Relaxed surfaces of HfGe2O6 (P42/mnm)

Miller indices refer to the conventional cell with roughly a = 4.5 Å, c = 8.9 Å. A slab's termination, or an adsorbate's site, needn't be the most stable one. Unless it was free, the lattice is the bulk crystal's, which may come from another functional.

A (101) slab (12 Ge, 6 Hf and 36 O atoms), relaxed in r2SCAN+rVV10:
54
Lattice="4.5566 0 0 0 10.0407 0 0 0 26.2149" pbc="T T F"
O 0.51 4.651 7.367
O 1.768 9.671 7.367
O 3.687 1.793 7.585
O 3.147 6.813 7.585
Ge 4.483 3.201 8.099
Ge 2.351 8.222 8.099
Hf 2.344 0.895 8.832
Hf 4.49 5.915 8.832
O 1.341 2.666 9.031
O 0.937 7.686 9.031
O 3.483 4.14 9.274
O 3.352 9.16 9.274
O 0.917 0.204 10.314
O 1.362 5.224 10.314
O 3.246 1.848 10.524
Ge 2.243 3.518 10.497
O 3.589 6.868 10.524
Ge 0.035 8.538 10.497
O 0.922 2.822 11.575
O 1.356 7.842 11.575
Ge 0.027 1.159 11.717
Ge 2.251 6.179 11.717
O 3.046 4.481 11.869
O 3.789 9.502 11.869
O 1.368 0.658 13.025
O 0.911 5.678 13.025
Hf 0 3.837 13.107
Hf 2.278 8.858 13.107
O 3.646 1.996 13.19
O 3.189 7.017 13.19
O 1.51 3.193 14.346
O 0.768 8.213 14.346
Ge 2.306 1.495 14.498
Ge 4.529 6.516 14.498
O 3.635 4.853 14.64
O 3.2 9.873 14.64
O 0.967 0.806 15.691
Ge 2.313 4.157 15.718
O 1.311 5.826 15.691
Ge 4.522 9.177 15.718
O 3.195 2.451 15.901
O 3.64 7.471 15.901
O 1.073 3.535 16.941
O 1.205 8.555 16.941
O 3.215 5.008 17.184
O 3.62 10.029 17.184
Hf 0.066 1.759 17.383
Hf 2.212 6.78 17.383
Ge 0.073 4.473 18.116
Ge 2.205 9.493 18.116
O 1.409 0.861 18.63
O 0.869 5.882 18.63
O 4.046 3.024 18.848
O 2.789 8.044 18.848

A (001) slab (8 Ge, 4 Hf and 24 O atoms), relaxed in r2SCAN+rVV10:
36
Lattice="4.5566 0 0 0 4.5566 0 0 0 31.6011" pbc="T T F"
O 1.184 1.184 7.463
O 3.372 3.372 7.463
Ge 0 0 7.914
Hf 2.278 2.278 8.863
O 3.69 0.866 9.221
O 0.866 3.69 9.221
O 1.37 1.37 10.611
O 3.187 3.187 10.611
Ge 0 0 10.694
O 3.634 0.923 12.008
Ge 2.278 2.278 11.994
O 0.923 3.634 12.008
O 1.452 1.452 13.533
O 3.105 3.105 13.533
Hf 0 0 13.616
Ge 2.278 2.278 15.013
O 3.624 0.933 15.173
O 0.933 3.624 15.173
O 1.346 1.346 16.429
O 3.211 3.211 16.429
Ge 0 0 16.588
Hf 2.278 2.278 17.985
O 3.73 0.826 18.068
O 0.826 3.73 18.068
Ge 0 0 19.608
O 1.355 1.355 19.594
O 3.201 3.201 19.594
Ge 2.278 2.278 20.907
O 3.648 0.908 20.99
O 0.908 3.648 20.99
O 1.412 1.412 22.38
O 3.145 3.145 22.38
Hf 0 0 22.738
Ge 2.278 2.278 23.687
O 3.462 1.094 24.139
O 1.094 3.462 24.139

A (110) slab (16 Ge, 8 Hf and 48 O atoms), relaxed in r2SCAN+rVV10:
72
Lattice="6.444 0 0 0 8.9472 0 0 0 27.2862" pbc="T T F"
O 0 0 7.538
O 0 2.834 7.461
O 0 6.113 7.461
Hf 0 4.474 8.513
Ge 0 1.478 8.6
Ge 0 7.469 8.6
O 2.001 1.65 8.706
O 4.443 1.65 8.706
O 2.001 7.297 8.706
O 4.443 7.297 8.706
O 2.075 4.474 8.801
O 4.369 4.474 8.801
Hf 3.222 0 8.882
Ge 3.222 3.017 9.096
Ge 3.222 5.93 9.096
O 0 0 9.909
O 0 2.919 10.068
O 0 6.028 10.068
O 3.222 0 10.831
O 3.222 2.956 10.879
O 3.222 5.991 10.879
Hf 0 0 11.935
Ge 0 2.975 11.875
Ge 0 5.972 11.875
O 1.328 1.567 11.986
O 5.115 1.567 11.986
O 1.328 7.38 11.986
O 5.115 7.38 11.986
Ge 3.222 1.486 12.102
O 1.174 4.474 12.115
O 5.27 4.474 12.115
Ge 3.222 7.461 12.102
Hf 3.222 4.474 12.386
O 3.222 0 13.218
O 3.222 2.781 13.439
O 3.222 6.166 13.439
O 0 2.781 13.847
O 0 6.166 13.847
O 0 0 14.068
Hf 0 4.474 14.9
Ge 0 1.486 15.184
O 2.048 4.474 15.171
O 4.396 4.474 15.171
Ge 0 7.461 15.184
O 1.894 1.567 15.3
O 4.55 1.567 15.3
O 1.894 7.38 15.3
O 4.55 7.38 15.3
Hf 3.222 0 15.351
Ge 3.222 2.975 15.411
Ge 3.222 5.972 15.411
O 0 2.956 16.407
O 0 5.991 16.407
O 0 0 16.455
O 3.222 2.919 17.219
O 3.222 6.028 17.219
O 3.222 0 17.377
Ge 0 3.017 18.19
Ge 0 5.93 18.19
Hf 0 0 18.404
O 1.147 4.474 18.485
O 5.297 4.474 18.485
O 1.221 1.65 18.58
O 5.223 1.65 18.58
O 1.221 7.297 18.58
O 5.223 7.297 18.58
Ge 3.222 1.478 18.686
Ge 3.222 7.469 18.686
Hf 3.222 4.474 18.773
O 3.222 0 19.748
O 3.222 2.834 19.825
O 3.222 6.113 19.825
